Relaxed structures: MgCd4Se5

In MgCd4Se5, one Se atom in 15 (next to 4 Cd) was replaced by Br or Sb. All runs used one cell of 30 atoms, in which the atoms and the lattice relaxed.

MgCd4Se5 (I-4), relaxed in r2SCAN+rVV10:
{"group": "I-4", "cell": {"a": 9.588, "c": 6.066}, "sites": [["Cd", "8g", 0.1003, 0.2985, 0.4991], ["Mg", "2a", 0, 0, 0], ["Se", "2d", 0, 0.5, 0.75], ["Se", "8g", 0.0974, 0.8044, 0.2431]]}

MgCd4Se5 (I-4), relaxed in HISS:
{"group": "I-4", "cell": {"a": 9.601, "c": 6.072}, "sites": [["Cd", "8g", 0.1004, 0.2986, 0.4994], ["Mg", "2a", 0, 0, 0], ["Se", "2d", 0, 0.5, 0.75], ["Se", "8g", 0.0976, 0.8039, 0.2439]]}

Br substituting for Se (next to 4 Cd) in MgCd4Se5 (I-4), 1 in 15, relaxed in r2SCAN:
{"group": "I-4", "cell": {"a": 9.703, "c": 18.418}, "sites": [["Br", "2d", 0, 0.5, 0.75], ["Cd", "8g", 0.0989, 0.2986, 0.3328], ["Cd", "8g", 0.0992, 0.2989, 0.0011], ["Cd", "8g", 0.1086, 0.2817, 0.6589], ["Mg", "2b", 0, 0, 0.5], ["Mg", "4e", 0, 0, 0.1673], ["Se", "4f", 0, 0.5, 0.084], ["Se", "8g", 0.095, 0.8055, 0.9145], ["Se", "8g", 0.0974, 0.8041, 0.2467], ["Se", "8g", 0.1001, 0.8047, 0.58]]}

Br substituting for Se (next to 4 Cd) in MgCd4Se5 (I-4), 1 in 15, relaxed in PBEsol:
{"group": "I-4", "cell": {"a": 9.633, "c": 18.278}, "sites": [["Br", "2b", 0, 0, 0.5], ["Cd", "8g", 0.0983, 0.7986, 0.0828], ["Cd", "8g", 0.0993, 0.7993, 0.7513], ["Cd", "8g", 0.108, 0.7829, 0.4091], ["Mg", "2c", 0, 0.5, 0.25], ["Mg", "4f", 0, 0.5, 0.5826], ["Se", "4e", 0, 0, 0.1659], ["Se", "8g", 0.0953, 0.3046, 0.6651], ["Se", "8g", 0.0985, 0.3029, 0.9972], ["Se", "8g", 0.101, 0.3036, 0.3306]]}

Br substituting for Se (next to 4 Cd) in MgCd4Se5 (I-4), 1 in 15, relaxed in r2SCAN+rVV10:
{"group": "I-4", "cell": {"a": 9.652, "c": 18.323}, "sites": [["Br", "2d", 0, 0.5, 0.75], ["Cd", "8g", 0.0984, 0.2984, 0.3327], ["Cd", "8g", 0.0993, 0.2987, 0.0014], ["Cd", "8g", 0.1079, 0.2825, 0.6591], ["Mg", "2b", 0, 0, 0.5], ["Mg", "4e", 0, 0, 0.1673], ["Se", "4f", 0, 0.5, 0.0841], ["Se", "8g", 0.0946, 0.8053, 0.9144], ["Se", "8g", 0.0979, 0.8041, 0.2466], ["Se", "8g", 0.1006, 0.8047, 0.58]]}

Br substituting for Se (next to 4 Cd) in MgCd4Se5 (I-4), 1 in 15, relaxed in HSE06:
{"group": "I-4", "cell": {"a": 9.721, "c": 18.467}, "sites": [["Br", "2d", 0, 0.5, 0.75], ["Cd", "8g", 0.0989, 0.2994, 0.001], ["Cd", "8g", 0.0993, 0.2986, 0.333], ["Cd", "8g", 0.1093, 0.2809, 0.6587], ["Mg", "2b", 0, 0, 0.5], ["Mg", "4e", 0, 0, 0.1674], ["Se", "4f", 0, 0.5, 0.0841], ["Se", "8g", 0.0955, 0.8057, 0.9146], ["Se", "8g", 0.0973, 0.8039, 0.247], ["Se", "8g", 0.0998, 0.8044, 0.5801]]}

Sb substituting for Se (next to 4 Cd) in MgCd4Se5 (I-4), 1 in 15, spin-polarized, relaxed in r2SCAN:
{"group": "I-4", "cell": {"a": 9.751, "c": 18.107}, "sites": [["Cd", "8g", 0.0987, 0.8002, 0.7478], ["Cd", "8g", 0.1059, 0.8016, 0.0851], ["Cd", "8g", 0.1084, 0.7828, 0.4189], ["Mg", "2c", 0, 0.5, 0.25], ["Mg", "4f", 0, 0.5, 0.5859], ["Sb", "2b", 0, 0, 0.5], ["Se", "4e", 0, 0, 0.168], ["Se", "8g", 0.0836, 0.3012, 0.9959], ["Se", "8g", 0.0962, 0.3047, 0.3312], ["Se", "8g", 0.1012, 0.3041, 0.6652]]}

Sb substituting for Se (next to 4 Cd) in MgCd4Se5 (I-4), 1 in 15, spin-polarized, relaxed in PBEsol:
{"group": "I-4", "cell": {"a": 9.655, "c": 18.07}, "sites": [["Cd", "8g", 0.0981, 0.8003, 0.7481], ["Cd", "8g", 0.1058, 0.8022, 0.0843], ["Cd", "8g", 0.1058, 0.787, 0.4168], ["Mg", "2c", 0, 0.5, 0.25], ["Mg", "4f", 0, 0.5, 0.5848], ["Sb", "2b", 0, 0, 0.5], ["Se", "4e", 0, 0, 0.1675], ["Se", "8g", 0.0874, 0.3014, 0.9979], ["Se", "8g", 0.0985, 0.304, 0.3312], ["Se", "8g", 0.1015, 0.3042, 0.6659]]}

Sb substituting for Se (next to 4 Cd) in MgCd4Se5 (I-4), 1 in 15, spin-polarized, relaxed in r2SCAN+rVV10:
{"group": "I-4", "cell": {"a": 9.707, "c": 17.995}, "sites": [["Cd", "8g", 0.0986, 0.8004, 0.7476], ["Cd", "8g", 0.1063, 0.8017, 0.0853], ["Cd", "8g", 0.1087, 0.7824, 0.4192], ["Mg", "2c", 0, 0.5, 0.25], ["Mg", "4f", 0, 0.5, 0.5863], ["Sb", "2b", 0, 0, 0.5], ["Se", "4e", 0, 0, 0.168], ["Se", "8g", 0.0828, 0.3011, 0.9958], ["Se", "8g", 0.0958, 0.3045, 0.3312], ["Se", "8g", 0.1017, 0.3039, 0.6653]]}

Sb substituting for Se (next to 4 Cd) in MgCd4Se5 (I-4), 1 in 15, spin-polarized, relaxed in HSE06:
{"group": "I-4", "cell": {"a": 9.767, "c": 18.146}, "sites": [["Cd", "8g", 0.0987, 0.8001, 0.7479], ["Cd", "8g", 0.1054, 0.8015, 0.0851], ["Cd", "8g", 0.1086, 0.7818, 0.4187], ["Mg", "2c", 0, 0.5, 0.25], ["Mg", "4f", 0, 0.5, 0.5859], ["Sb", "2b", 0, 0, 0.5], ["Se", "4e", 0, 0, 0.168], ["Se", "8g", 0.0839, 0.3009, 0.9958], ["Se", "8g", 0.0964, 0.3046, 0.3313], ["Se", "8g", 0.1012, 0.3038, 0.6652]]}

Sb substituting for Se (next to 4 Cd) in MgCd4Se5 (I-4), 1 in 15, spin-polarized, relaxed in HISS:
{"group": "I-4", "cell": {"a": 9.716, "c": 18.047}, "sites": [["Cd", "8g", 0.0986, 0.3004, 0.9978], ["Cd", "8g", 0.1054, 0.3017, 0.3351], ["Cd", "8g", 0.109, 0.2814, 0.6686], ["Mg", "2b", 0, 0, 0.5], ["Mg", "4e", 0, 0, 0.1639], ["Sb", "2d", 0, 0.5, 0.75], ["Se", "4f", 0, 0.5, 0.0819], ["Se", "8g", 0.0839, 0.8005, 0.2459], ["Se", "8g", 0.0965, 0.8042, 0.5815], ["Se", "8g", 0.1018, 0.8035, 0.9155]]}
